Relaxed crystal structures

TmZr6N8 (Fm-3m), relaxed in r2SCAN:
{"group": "Fm-3m", "cell": {"a": 9.146}, "sites": [["Zr", "24d", 0, 0.25, 0.25], ["Tm", "4a", 0, 0, 0], ["N", "8c", 0.25, 0.25, 0.25], ["N", "24e", 0.2457, 0, 0]]}

Sc6Zr2N7 (Fm-3m), relaxed in r2SCAN:
{"group": "Fm-3m", "cell": {"a": 9.052}, "sites": [["N", "24d", 0, 0.25, 0.25], ["N", "4a", 0, 0, 0], ["Zr", "8c", 0.25, 0.25, 0.25], ["Sc", "24e", 0.2438, 0, 0]]}

Ti8C6N (Fm-3m), relaxed in r2SCAN:
{"group": "Fm-3m", "cell": {"a": 8.614}, "sites": [["C", "24d", 0, 0.25, 0.25], ["N", "4a", 0, 0, 0], ["Ti", "8c", 0.25, 0.25, 0.25], ["Ti", "24e", 0.2432, 0, 0]]}

Sc6Ti2N7 (Fm-3m), relaxed in r2SCAN:
{"group": "Fm-3m", "cell": {"a": 8.848}, "sites": [["N", "24d", 0, 0.25, 0.25], ["N", "4a", 0, 0, 0], ["Ti", "8c", 0.25, 0.25, 0.25], ["Sc", "24e", 0.2456, 0, 0]]}

Sc6Zr2CN6 (Fm-3m), relaxed in r2SCAN:
{"group": "Fm-3m", "cell": {"a": 9.099}, "sites": [["N", "24d", 0, 0.25, 0.25], ["C", "4a", 0, 0, 0], ["Zr", "8c", 0.25, 0.25, 0.25], ["Sc", "24e", 0.2436, 0, 0]]}

Y8N7 (Fm-3m), relaxed in r2SCAN:
{"group": "Fm-3m", "cell": {"a": 9.815}, "sites": [["N", "24d", 0, 0.25, 0.25], ["N", "4a", 0, 0, 0], ["Y", "8c", 0.25, 0.25, 0.25], ["Y", "24e", 0.2447, 0, 0]]}

Sc8N7 (P4332), relaxed in r2SCAN:
{"group": "P4_332", "cell": {"a": 9.021}, "sites": [["Sc", "8c", 0.377, 0.377, 0.377], ["Sc", "24e", 0.1354, 0.374, 0.122], ["N", "4a", 0.125, 0.125, 0.125], ["N", "12d", 0.125, 0.3742, 0.8758], ["N", "12d", 0.125, 0.6261, 0.6239]]}

Sc8N7 (P-3m1), relaxed in r2SCAN:
{"group": "P-3m1", "cell": {"a": 3.19, "c": 20.95}, "sites": [["N", "1a", 0, 0, 0], ["Sc", "2d", "1/3", "2/3", 0.0615], ["N", "2d", "1/3", "2/3", 0.8757], ["Sc", "2c", 0, 0, 0.1844], ["N", "2d", "1/3", "2/3", 0.2487], ["Sc", "2d", "1/3", "2/3", 0.693], ["N", "2c", 0, 0, 0.374], ["Sc", "2d", "1/3", "2/3", 0.4293]]}
